Relaxed structures from a DFT study of interstitial O in amorphous In-Ga-Zn oxide (In:Ga:Zn = 1:3:2)

They can include metastable forms and reference structures, such as a clean host or a free molecule. Learned potentials proposed many of the starting structures, and made any amorphous part.

A periodic cell (Ga36In12O97Zn24), relaxed in r2SCAN:
169
Lattice="12.777 0 0 0 12.777 0 0 0 12.777" pbc="T T T"
O 7.5 0.808 0.044
O 10.195 9.046 0.034
O 10.424 1.175 0.312
O 2.793 7.248 0.29
O 0.513 9.481 0.319
O 0.758 12.679 0.303
Ga 6.958 2.558 0.419
O 8.773 11.275 0.356
O 5.168 8.407 0.747
Ga 2.403 5.262 0.777
O 3.663 0.939 0.958
O 3.154 10.182 0.994
O 1.462 3.158 1.091
Zn 1.306 11.015 1.143
O 9.786 6.343 1.307
O 5.809 11.39 1.264
Ga 7.424 12.215 1.272
Zn 8.269 5.129 1.414
In 11.755 5.776 1.428
Zn 1.729 1.096 1.503
Ga 6.801 7.863 1.575
Ga 3.501 8.496 1.614
Zn 4.265 2.763 1.747
O 6.607 6.018 1.656
O 3.802 4.696 1.789
Zn 11.372 0.559 1.93
O 1.014 5.891 1.866
In 9.763 9.939 1.913
O 6.219 2.495 2.106
O 11.329 11.416 2.192
In 4.03 11.906 2.235
Ga 0.4 3.32 2.603
O 11.453 3.974 2.599
O 8.041 8.924 2.55
O 0.222 1.472 2.803
O 8.565 3.854 2.811
O 1.952 12.089 2.788
O 8.064 11.9 2.953
In 4.981 5.898 3.079
O 3.3 7.47 3.097
O 11.203 9.004 3.245
O 10.143 1.256 3.279
Ga 10.069 3.029 3.403
O 3.394 2.364 3.547
O 6.003 7.795 3.53
Ga 7.014 3.213 3.586
O 3.761 10.268 3.631
Ga 11.811 10.683 3.808
O 5.234 12.721 3.755
In 1.499 6.405 3.91
O 12.096 6.447 4.029
O 1.066 4.161 4.079
Ga 6.667 11.715 4.142
O 5.944 4.506 4.311
Zn 9.275 0.011 4.37
Zn 0.968 0.744 4.392
Ga 7.51 8.61 4.412
Zn 4.515 8.732 4.373
Ga 2.354 11.066 4.473
Ga 2.812 3.74 4.571
Ga 10.821 7.886 4.683
O 0.62 10.424 4.65
Zn 4.182 1.129 4.828
O 3.404 5.46 4.857
O 7.746 2.272 4.974
O 10.636 11.505 5.039
O 9.212 8.947 5.051
O 6.531 10.133 5.108
O 10.334 3.554 5.19
Ga 11.447 5.091 5.166
O 2.503 0.04 5.367
O 10.06 6.323 5.399
O 7.657 12.445 5.58
O 12.53 1.311 5.843
O 1.533 7.368 5.761
O 7.258 7.352 5.988
Zn 6.197 4.987 6.096
Zn 0.747 9.092 6.135
O 5.27 1.97 6.21
O 2.36 3.047 6.225
Ga 8.8 3.216 6.203
O 4.48 8.167 6.189
Ga 10.063 10.202 6.235
O 11.437 8.832 6.293
O 2.703 10.449 6.284
Ga 6.897 1.141 6.533
Ga 0.564 2.825 6.575
O 12.47 4.474 6.592
Ga 8.767 6.479 6.664
O 8.021 4.778 6.75
In 3.177 6.53 6.803
Ga 6.954 10.95 6.866
Ga 2.404 12.12 7.204
Ga 11.885 0.29 7.276
Zn 3.847 2.508 7.335
Ga 6.002 7.791 7.261
O 8.633 10.431 7.408
O 8.28 1.972 7.465
O 5.194 5.875 7.475
Ga 3.845 9.564 7.456
O 5.793 9.714 7.8
O 11.042 11.406 7.801
O 0.668 12.161 7.799
O 6.313 12.485 7.756
O 3.226 0.796 8.104
O 9.541 7.146 8.135
O 0.694 9.229 8.092
Zn 11.225 8.061 8.194
Zn 0.238 5.169 8.27
O 10.857 1.372 8.364
O 0.581 2.339 8.351
O 3.151 8.159 8.402
O 2.026 5.878 8.527
O 3.456 11.06 8.629
Ga 12.598 10.703 8.749
Zn 4.759 12.543 8.88
O 3.716 3.627 8.966
O 6.511 7.494 9.037
Ga 1.405 7.713 9
Zn 9.012 1.503 9.186
O 5.194 3.69 9.162
O 12.42 6.853 9.154
Zn 2.042 1.679 9.336
Ga 5.819 5.718 9.337
In 9.49 10.804 9.297
Ga 11.75 2.532 9.476
O 11.231 9.559 9.648
Zn 8.44 7.212 9.719
Zn 6.258 9.403 9.786
O 12.537 4.182 9.919
O 7.511 5.239 9.905
Zn 2.929 5.142 10.129
O 8.332 9.265 10.105
O 7.404 2.269 10.328
O 9.986 3.068 10.35
In 2.63 10.227 10.375
O 0.678 11.22 10.39
O 8.874 12.601 10.355
O 5.063 0.811 10.556
Ga 5.613 2.599 10.59
Ga 8.33 3.872 10.707
O 4.584 5.937 10.664
O 1.52 8.448 10.719
O 4.47 9.131 10.83
O 12.456 1.599 10.947
In 11.626 5.774 10.891
Zn 6.947 0.071 10.989
O 9.702 6.473 11.082
O 2.41 1.899 11.159
O 6.533 10.953 11.162
O 11.156 11.678 11.54
Ga 12.756 12.634 11.459
O 3.436 11.709 11.605
In 11.803 9.661 11.669
O 1.936 4.956 11.781
Zn 4.473 7.426 11.786
Ga 3.616 0.723 11.875
In 0.771 3.211 11.862
Zn 8.059 9.82 11.941
Ga 9.67 12.618 12.115
O 5.374 2.955 12.339
Zn 10.336 2.944 12.421
O 12.322 7.029 12.414
In 4.939 10.406 12.431
Ga 1.169 7.868 12.453
O 8.359 3.719 12.636
O 11.718 4.285 12.553
Ga 9.4 7.388 12.629
O 7.673 8.042 12.668

A periodic cell (Ga36In12O97Zn24), relaxed in HSE06:
169
Lattice="12.777 0 0 0 12.777 0 0 0 12.777" pbc="T T T"
O 10.226 9.038 0.048
O 7.486 0.798 0.053
O 10.412 1.166 0.315
O 2.781 7.248 0.279
O 0.506 9.482 0.287
O 0.771 12.665 0.297
Ga 6.95 2.55 0.419
O 8.775 11.268 0.355
O 5.178 8.395 0.732
Ga 2.41 5.289 0.774
O 3.669 0.927 0.959
O 3.166 10.156 0.985
O 1.444 3.111 1.104
Zn 1.334 11.002 1.115
O 5.801 11.378 1.25
O 9.82 6.324 1.283
Ga 7.417 12.196 1.265
Zn 8.286 5.131 1.417
In 11.777 5.732 1.39
Zn 1.726 1.066 1.525
Ga 6.813 7.87 1.568
Ga 3.515 8.475 1.599
O 6.627 6.031 1.655
Zn 4.259 2.761 1.754
O 3.809 4.705 1.766
O 1.016 5.87 1.878
In 9.769 9.918 1.909
Zn 11.34 0.555 1.95
O 6.221 2.528 2.106
O 11.289 11.408 2.213
In 4.034 11.88 2.227
O 8.046 8.932 2.548
Ga 0.395 3.291 2.613
O 11.456 3.956 2.582
O 0.212 1.446 2.83
O 8.567 3.871 2.828
O 1.974 12.069 2.762
In 4.991 5.898 3.043
O 8.038 11.916 2.95
O 3.315 7.44 3.072
O 10.127 1.274 3.295
O 11.19 8.994 3.255
Ga 10.068 3.044 3.414
O 6.005 7.8 3.521
O 3.404 2.388 3.557
Ga 7.009 3.244 3.588
O 3.742 10.247 3.623
Ga 11.793 10.669 3.816
O 5.208 12.691 3.752
In 1.502 6.385 3.917
O 1.053 4.144 4.082
O 12.116 6.439 4.073
Ga 6.659 11.726 4.146
O 5.945 4.55 4.302
Zn 0.92 0.744 4.44
Ga 7.5 8.613 4.405
Zn 4.496 8.709 4.361
Zn 9.271 12.775 4.361
Ga 2.347 11.069 4.456
Ga 2.793 3.737 4.59
O 0.61 10.444 4.645
Ga 10.832 7.869 4.686
Zn 4.17 1.121 4.812
O 3.373 5.454 4.877
O 7.718 2.312 4.986
O 10.608 11.476 5.034
O 9.199 8.901 5.06
O 6.553 10.144 5.109
O 10.33 3.563 5.198
Ga 11.452 5.09 5.192
O 2.477 0.034 5.354
O 10.068 6.318 5.408
O 7.642 12.465 5.573
O 1.56 7.393 5.735
O 12.499 1.317 5.883
O 7.242 7.336 5.99
Zn 6.238 5.083 6.069
Zn 0.745 9.098 6.125
O 5.248 1.929 6.215
O 2.338 3.021 6.229
Ga 8.788 3.234 6.205
O 4.485 8.177 6.188
Ga 10.039 10.172 6.214
O 11.429 8.837 6.284
O 2.708 10.463 6.274
Ga 6.892 1.151 6.533
Ga 0.549 2.823 6.604
O 12.471 4.471 6.611
Ga 8.778 6.503 6.663
O 8.036 4.801 6.759
In 3.178 6.548 6.799
Ga 6.958 10.96 6.863
Ga 2.396 12.118 7.19
Ga 11.882 0.305 7.327
Zn 3.834 2.5 7.334
Ga 5.998 7.801 7.267
Ga 3.845 9.573 7.443
O 8.641 10.452 7.4
O 8.278 1.979 7.456
O 5.195 5.899 7.478
O 5.794 9.72 7.791
O 11.048 11.425 7.831
O 0.671 12.166 7.806
O 6.323 12.485 7.758
O 3.216 0.785 8.098
O 9.543 7.187 8.124
O 0.667 9.227 8.085
Zn 11.241 8.075 8.206
Zn 0.251 5.178 8.283
O 10.851 1.385 8.399
O 0.564 2.328 8.372
O 3.138 8.172 8.375
O 2.035 5.894 8.523
O 3.452 11.057 8.623
Ga 12.601 10.71 8.755
Zn 4.757 12.546 8.864
O 3.75 3.626 8.963
O 6.522 7.503 9.035
Ga 1.408 7.726 8.993
Zn 9.001 1.512 9.187
O 5.187 3.695 9.174
O 12.431 6.86 9.162
Zn 2.018 1.629 9.339
Ga 5.83 5.727 9.332
In 9.497 10.813 9.284
Ga 11.742 2.544 9.504
Zn 8.454 7.223 9.715
O 11.235 9.578 9.665
Zn 6.261 9.41 9.777
O 12.53 4.191 9.917
O 7.512 5.248 9.92
Zn 2.94 5.135 10.124
O 8.344 9.29 10.098
O 7.409 2.275 10.326
O 9.98 3.085 10.363
In 2.636 10.244 10.369
O 0.686 11.238 10.384
O 8.875 12.591 10.36
O 5.067 0.804 10.553
Ga 5.62 2.587 10.581
O 4.587 5.948 10.646
Ga 8.322 3.876 10.717
O 1.549 8.461 10.704
O 4.466 9.142 10.824
In 11.634 5.772 10.888
Zn 6.947 0.058 11.001
O 12.463 1.609 10.965
O 9.73 6.494 11.074
O 2.406 1.872 11.154
O 6.527 10.941 11.171
O 11.165 11.694 11.543
Ga 12.764 12.643 11.464
O 3.442 11.705 11.608
In 11.791 9.695 11.671
O 1.961 4.921 11.791
Zn 4.472 7.434 11.765
Ga 3.623 0.719 11.881
In 0.791 3.197 11.882
Zn 8.056 9.821 11.934
Ga 9.67 12.61 12.116
O 5.381 2.94 12.324
Zn 10.333 2.934 12.416
O 12.357 6.99 12.41
Ga 1.168 7.881 12.424
In 4.933 10.4 12.424
O 11.731 4.266 12.538
O 8.349 3.712 12.641
Ga 9.426 7.389 12.628
O 7.705 8.047 12.677

A periodic cell (Ga36In12O97Zn24, charge -1, net moment 1 μB), relaxed in r2SCAN:
169
Lattice="12.777 0 0 0 12.777 0 0 0 12.777" pbc="T T T"
O 7.453 0.763 0.002
O 10.185 9.009 0.1
Ga 6.747 2.477 0.249
O 0.453 9.496 0.263
O 10.323 1.144 0.353
O 2.634 7.19 0.436
O 8.777 11.249 0.362
O 0.504 12.628 0.43
Ga 2.412 5.294 0.779
O 5.207 8.555 0.98
O 3.069 10.108 1.009
O 3.613 0.928 1.075
O 1.468 3.032 1.122
Zn 1.258 10.972 1.181
O 9.765 6.25 1.301
O 5.786 11.417 1.286
Ga 7.413 12.191 1.252
Zn 8.218 5.04 1.362
In 11.74 5.694 1.42
Zn 1.663 1.022 1.492
Ga 6.79 7.835 1.601
Ga 3.486 8.414 1.6
O 6.607 5.994 1.678
O 3.784 4.655 1.793
Zn 11.423 0.505 1.895
Zn 4.127 2.713 1.909
O 6.125 2.52 1.989
O 0.978 5.571 1.988
In 9.731 9.919 1.973
O 11.304 11.358 2.227
In 3.992 11.86 2.236
O 8.046 8.86 2.596
Ga 0.468 3.354 2.655
O 8.578 3.759 2.75
O 11.483 3.953 2.657
O 0.21 1.478 2.839
O 1.902 12.016 2.803
O 8.069 11.85 2.93
In 4.973 5.858 3.069
O 3.283 7.428 3.138
O 10.183 1.193 3.277
O 11.207 8.935 3.273
Ga 10.093 2.967 3.379
Ga 7.006 3.137 3.479
O 6.016 7.702 3.633
O 3.323 2.328 3.699
O 3.777 10.256 3.669
Ga 11.825 10.614 3.823
O 5.221 12.704 3.763
In 1.518 6.341 3.959
O 12.14 6.413 4.117
Ga 6.658 11.688 4.112
O 5.914 4.4 4.236
O 1.036 4.045 4.269
Zn 9.305 12.723 4.349
Zn 0.953 0.765 4.408
Ga 7.528 8.563 4.448
Zn 4.518 8.691 4.37
Ga 2.335 11.015 4.478
Ga 10.847 7.836 4.735
O 0.628 10.311 4.662
Ga 2.809 3.694 4.759
Zn 4.163 1.05 4.908
O 7.718 2.248 4.922
O 3.408 5.426 4.877
O 9.244 8.914 5.077
O 6.553 10.109 5.097
O 10.662 11.451 5.05
O 10.33 3.51 5.173
Ga 11.483 5.016 5.199
O 2.462 12.766 5.356
O 10.095 6.269 5.457
O 7.68 12.42 5.536
O 1.534 7.304 5.836
O 12.597 1.329 5.918
Zn 6.178 4.831 6.02
O 7.305 7.383 6.049
O 5.256 1.94 6.216
Ga 8.79 3.178 6.154
O 4.448 8.172 6.224
Zn 0.756 9.038 6.179
Ga 10.089 10.171 6.261
O 2.709 10.412 6.305
O 11.451 8.788 6.371
Ga 6.892 1.117 6.478
O 2.46 3.191 6.508
Ga 0.642 2.816 6.698
O 12.434 4.408 6.688
O 7.995 4.736 6.708
Ga 8.768 6.428 6.686
In 3.191 6.465 6.811
Ga 6.987 10.928 6.823
Ga 2.396 12.097 7.189
O 5.224 5.849 7.332
Ga 5.992 7.771 7.259
Ga 11.934 0.323 7.361
O 8.28 1.935 7.415
O 8.654 10.424 7.419
Ga 3.844 9.549 7.499
Zn 4.039 2.602 7.573
O 6.329 12.45 7.691
O 5.811 9.719 7.798
O 11.066 11.399 7.835
O 0.677 12.102 7.807
O 3.23 0.777 8.019
O 0.803 9.217 8.139
O 9.503 7.091 8.182
Zn 0.245 5.194 8.298
Zn 11.177 8.005 8.255
O 10.807 1.346 8.403
O 0.539 2.176 8.435
O 3.269 8.072 8.504
O 2.057 5.84 8.576
O 5.552 3.545 8.665
O 3.409 11.029 8.654
Ga 12.624 10.665 8.763
Zn 4.746 12.484 8.753
Ga 5.882 5.423 9.109
O 6.356 7.455 9.072
Ga 1.43 7.694 9.058
Zn 8.931 1.496 9.173
O 12.447 6.866 9.21
In 9.522 10.831 9.304
Zn 2.099 1.606 9.38
Ga 11.704 2.514 9.504
O 3.518 3.063 9.567
O 11.257 9.533 9.657
Zn 6.359 9.557 9.742
O 7.569 5.245 9.835
Zn 8.366 7.185 9.751
O 12.495 4.165 9.901
Zn 2.904 4.842 10.145
O 8.356 9.262 10.093
Zn 4.34 7.54 10.203
O 7.281 2.241 10.325
Ga 5.388 2.55 10.251
O 8.807 12.596 10.332
O 5.055 0.689 10.39
O 9.909 3.044 10.359
O 4.577 5.727 10.373
O 0.658 11.265 10.426
In 2.622 10.412 10.514
Ga 8.229 3.811 10.681
O 1.677 8.458 10.744
O 4.486 9.298 10.723
Zn 6.868 0.054 10.945
In 11.607 5.737 10.92
O 12.291 1.626 11.052
O 9.719 6.521 11.086
O 6.568 10.915 11.239
O 2.196 1.558 11.285
O 11.083 11.704 11.455
Ga 12.716 12.668 11.491
In 11.71 9.709 11.696
O 1.918 4.866 11.811
O 3.531 11.766 11.8
In 0.752 3.135 11.927
Ga 3.792 0.842 11.953
Zn 8.072 9.779 11.963
O 5.11 2.587 12.115
Ga 9.594 12.621 12.098
Zn 10.305 2.865 12.367
Ga 1.154 7.895 12.434
O 12.362 6.946 12.458
In 4.969 10.287 12.507
O 8.149 3.687 12.585
O 11.666 4.224 12.554
Ga 9.389 7.353 12.67
O 7.673 8.019 12.697

A periodic cell (Ga36In12O97Zn24, charge -1, net moment 1 μB), relaxed in HSE06:
169
Lattice="12.777 0 0 0 12.777 0 0 0 12.777" pbc="T T T"
O 7.433 0.763 0.023
O 10.225 9.006 0.109
O 0.458 9.485 0.238
Ga 6.737 2.476 0.273
O 10.31 1.137 0.361
O 2.638 7.187 0.4
O 8.783 11.246 0.358
O 0.516 12.609 0.436
Ga 2.408 5.309 0.774
O 5.224 8.544 0.944
O 3.09 10.083 1.007
O 3.617 0.906 1.073
O 1.443 2.995 1.152
Zn 1.291 10.955 1.152
Ga 7.408 12.175 1.245
O 9.802 6.234 1.271
O 5.785 11.398 1.271
Zn 8.236 5.043 1.355
In 11.763 5.651 1.387
Zn 1.665 0.982 1.532
Ga 6.808 7.846 1.577
Ga 3.507 8.387 1.563
O 6.625 6.012 1.653
O 3.787 4.657 1.762
Zn 11.391 0.495 1.915
Zn 4.122 2.706 1.899
O 6.123 2.55 2.011
O 0.985 5.605 1.98
In 9.739 9.898 1.96
O 11.269 11.346 2.248
In 4.002 11.826 2.23
O 11.48 3.926 2.633
O 8.053 8.867 2.59
Ga 0.445 3.296 2.676
O 8.574 3.784 2.768
O 1.932 11.994 2.782
O 0.198 1.432 2.876
O 8.047 11.859 2.927
In 4.984 5.859 3.003
O 3.306 7.395 3.096
O 10.167 1.208 3.294
O 11.186 8.925 3.292
Ga 10.079 2.979 3.39
Ga 6.997 3.177 3.497
O 6.017 7.702 3.614
O 3.339 2.352 3.7
O 3.767 10.238 3.676
Ga 11.803 10.599 3.833
O 5.203 12.668 3.754
In 1.522 6.328 3.953
O 12.155 6.396 4.144
Ga 6.653 11.687 4.114
O 5.932 4.478 4.227
O 1.024 4.036 4.253
Zn 9.294 12.712 4.339
Ga 7.512 8.552 4.432
Zn 4.493 8.656 4.353
Zn 0.903 0.749 4.468
Ga 2.332 11.018 4.468
Ga 10.866 7.807 4.74
O 0.615 10.344 4.659
Ga 2.788 3.694 4.762
Zn 4.153 1.038 4.878
O 7.7 2.284 4.933
O 3.369 5.425 4.891
O 10.614 11.408 5.043
O 9.218 8.823 5.105
O 6.585 10.109 5.098
O 10.325 3.517 5.178
Ga 11.497 5.002 5.218
O 2.444 12.759 5.352
O 10.126 6.258 5.488
O 7.662 12.432 5.532
O 1.56 7.338 5.798
Zn 6.278 5.086 5.946
O 12.569 1.333 5.961
O 7.26 7.307 6.035
O 5.241 1.861 6.221
Ga 8.775 3.197 6.161
O 4.453 8.177 6.22
Zn 0.757 9.055 6.171
Ga 10.052 10.12 6.231
O 2.702 10.418 6.301
O 11.443 8.793 6.36
Ga 6.894 1.119 6.487
O 2.441 3.159 6.496
Ga 0.635 2.806 6.733
O 12.452 4.403 6.694
O 8.029 4.766 6.727
Ga 8.794 6.46 6.693
In 3.187 6.483 6.8
Ga 6.996 10.936 6.821
Ga 2.392 12.095 7.187
O 5.214 5.873 7.349
Ga 5.986 7.785 7.272
Ga 11.934 0.338 7.416
O 8.278 1.944 7.413
O 8.664 10.432 7.409
Zn 4.029 2.578 7.541
Ga 3.845 9.557 7.481
O 6.36 12.442 7.719
O 5.815 9.72 7.784
O 0.68 12.105 7.81
O 11.072 11.43 7.878
O 3.228 0.762 8.027
O 0.774 9.22 8.134
O 9.49 7.163 8.177
Zn 0.247 5.208 8.301
Zn 11.189 8.032 8.275
O 10.804 1.375 8.426
O 0.536 2.17 8.463
O 3.261 8.089 8.483
O 2.06 5.862 8.563
O 3.418 11.027 8.641
O 5.5 3.546 8.698
Ga 12.624 10.681 8.774
Zn 4.756 12.491 8.752
Ga 1.426 7.707 9.046
Ga 5.872 5.434 9.116
O 6.364 7.471 9.077
Zn 8.927 1.506 9.178
O 12.45 6.875 9.212
In 9.527 10.843 9.29
Zn 2.112 1.595 9.386
Ga 11.701 2.526 9.53
O 3.547 3.083 9.57
Zn 6.364 9.566 9.738
O 11.26 9.556 9.677
O 7.552 5.237 9.842
Zn 8.366 7.187 9.755
O 12.467 4.181 9.88
Zn 2.909 4.858 10.149
O 8.364 9.293 10.086
Zn 4.328 7.56 10.179
O 7.266 2.237 10.321
Ga 5.376 2.536 10.282
O 8.821 12.589 10.343
O 5.039 0.68 10.414
O 9.888 3.051 10.373
O 4.574 5.751 10.373
O 0.678 11.28 10.422
In 2.629 10.412 10.489
Ga 8.205 3.805 10.694
O 1.697 8.461 10.727
O 4.489 9.312 10.711
In 11.611 5.734 10.916
Zn 6.874 0.062 10.965
O 12.287 1.639 11.076
O 9.739 6.534 11.076
O 6.561 10.919 11.242
O 2.171 1.524 11.293
O 11.114 11.725 11.468
Ga 12.753 12.685 11.497
In 11.713 9.745 11.701
O 1.926 4.823 11.822
O 3.514 11.742 11.798
Ga 3.762 0.814 11.959
In 0.77 3.107 11.959
Zn 8.069 9.791 11.951
O 5.113 2.589 12.134
Ga 9.612 12.61 12.099
Zn 10.315 2.85 12.355
O 12.387 6.915 12.444
Ga 1.154 7.892 12.407
O 11.684 4.207 12.536
In 4.964 10.287 12.492
O 8.131 3.682 12.591
Ga 9.426 7.359 12.662
O 7.717 8.031 12.696

A periodic cell (Ga36In12O97Zn24, charge -1, net moment 1 μB), relaxed in HSE06:
169
Lattice="12.777 0 0 0 12.777 0 0 0 12.777" pbc="T T T"
O 7.388 0.818 0.064
O 10.274 9.059 0.092
O 0.5 9.466 0.235
Ga 6.769 2.551 0.316
O 8.808 11.294 0.334
O 10.291 1.166 0.396
O 2.617 7.148 0.408
O 0.543 12.587 0.458
Ga 2.391 5.267 0.772
O 5.222 8.491 0.922
O 3.618 0.876 0.977
O 1.419 2.975 1.111
O 3.119 10.055 1.093
Zn 1.337 10.941 1.144
Ga 7.42 12.203 1.238
O 9.799 6.298 1.274
O 5.814 11.361 1.255
Zn 8.271 5.072 1.352
In 11.743 5.667 1.406
Zn 1.674 0.975 1.56
O 6.65 6.022 1.635
Ga 6.827 7.861 1.583
Ga 3.508 8.334 1.552
Zn 4.151 2.697 1.813
O 3.774 4.646 1.77
Zn 11.402 0.507 1.912
In 9.745 9.923 1.946
O 6.131 2.557 2.045
O 0.974 5.554 1.988
O 11.278 11.358 2.245
In 4.037 11.79 2.235
O 11.48 3.936 2.646
O 8.07 8.883 2.6
Ga 0.451 3.311 2.661
O 8.583 3.79 2.755
O 1.981 12.012 2.795
O 0.209 1.444 2.881
O 8.062 11.859 2.92
In 5.002 5.851 2.972
O 3.32 7.377 3.104
O 10.184 1.21 3.308
O 11.182 8.939 3.297
Ga 10.081 2.978 3.394
Ga 7.01 3.189 3.513
O 3.343 2.336 3.642
O 6.034 7.706 3.601
O 5.244 12.689 3.709
O 3.819 10.272 3.75
Ga 11.809 10.61 3.829
In 1.528 6.307 3.958
O 12.159 6.401 4.124
Ga 6.667 11.682 4.108
O 5.951 4.503 4.223
O 1.037 4.016 4.253
Zn 4.5 8.641 4.344
Zn 9.295 12.717 4.339
Ga 7.525 8.561 4.433
Zn 0.937 0.757 4.464
Ga 2.347 11.03 4.483
Ga 2.809 3.669 4.734
Ga 10.873 7.82 4.744
O 0.623 10.361 4.656
Zn 4.17 1.036 4.832
O 7.723 2.289 4.935
O 3.366 5.406 4.89
O 10.615 11.413 5.037
O 9.221 8.817 5.138
O 6.602 10.113 5.103
O 10.329 3.523 5.18
Ga 11.499 5.008 5.201
O 2.471 12.766 5.373
O 10.141 6.268 5.491
O 7.653 12.435 5.542
O 1.569 7.343 5.791
Zn 6.316 5.15 5.92
O 12.592 1.327 5.953
O 7.254 7.282 6.027
O 5.251 1.853 6.181
Ga 8.785 3.201 6.17
O 4.464 8.16 6.218
Zn 0.771 9.064 6.174
Ga 10.07 10.135 6.242
O 2.679 10.413 6.32
O 11.458 8.8 6.365
Ga 6.894 1.122 6.493
O 2.459 3.126 6.473
Ga 0.641 2.819 6.707
O 12.469 4.42 6.668
O 8.045 4.773 6.731
Ga 8.809 6.467 6.695
In 3.189 6.468 6.789
Ga 6.999 10.952 6.83
Ga 2.42 12.103 7.206
O 5.21 5.846 7.345
Ga 5.995 7.775 7.277
Ga 11.945 0.331 7.396
O 8.268 1.954 7.422
O 8.673 10.457 7.411
Zn 4.046 2.552 7.516
Ga 3.86 9.552 7.46
O 5.829 9.71 7.771
O 11.097 11.415 7.841
O 6.358 12.453 7.754
O 0.71 12.145 7.859
O 3.268 0.769 8.052
O 0.788 9.225 8.149
O 9.475 7.181 8.186
Zn 0.212 5.192 8.308
Zn 11.174 8.052 8.285
O 10.805 1.359 8.395
O 0.515 2.235 8.454
O 2.038 5.851 8.544
O 3.257 8.097 8.478
O 3.466 11.031 8.634
O 5.357 3.481 8.75
Ga 12.633 10.688 8.778
Zn 4.78 12.521 8.838
Ga 1.411 7.675 9.023
Ga 5.838 5.371 9.097
O 6.366 7.445 9.074
Zn 8.928 1.468 9.166
O 12.426 6.874 9.202
Zn 2.075 1.605 9.34
In 9.536 10.852 9.287
Ga 11.654 2.527 9.522
O 3.441 3.054 9.731
Zn 6.366 9.602 9.726
O 11.256 9.579 9.685
O 7.517 5.175 9.811
Zn 8.326 7.181 9.751
O 12.396 4.198 9.888
Zn 4.373 7.534 10.139
O 8.34 9.32 10.078
Zn 2.863 4.879 10.159
O 7.197 2.166 10.305
O 9.839 3.006 10.34
O 4.549 5.727 10.348
Ga 5.292 2.574 10.412
In 2.628 10.275 10.402
O 0.71 11.217 10.428
O 8.857 12.587 10.359
O 4.922 0.711 10.571
Ga 8.151 3.737 10.666
O 1.714 8.368 10.721
O 4.537 9.274 10.692
In 11.554 5.761 10.914
Zn 6.889 0.136 11.018
O 12.219 1.669 11.085
O 9.694 6.575 11.075
O 1.952 1.224 11.233
O 6.53 10.985 11.222
O 11.232 11.814 11.445
Ga 0.187 12.767 11.463
In 11.773 9.849 11.706
O 1.878 4.792 11.825
O 3.424 11.542 11.801
Ga 3.558 0.569 11.913
Zn 8.061 9.864 11.93
In 0.641 3.143 11.963
Ga 9.719 12.625 12.083
O 5.233 2.941 12.193
Zn 10.216 2.881 12.38
Ga 1.137 7.856 12.406
O 11.604 4.233 12.544
O 12.372 6.889 12.457
In 4.981 10.234 12.49
O 8.216 3.686 12.578
Ga 9.441 7.429 12.657
O 7.736 8.113 12.712
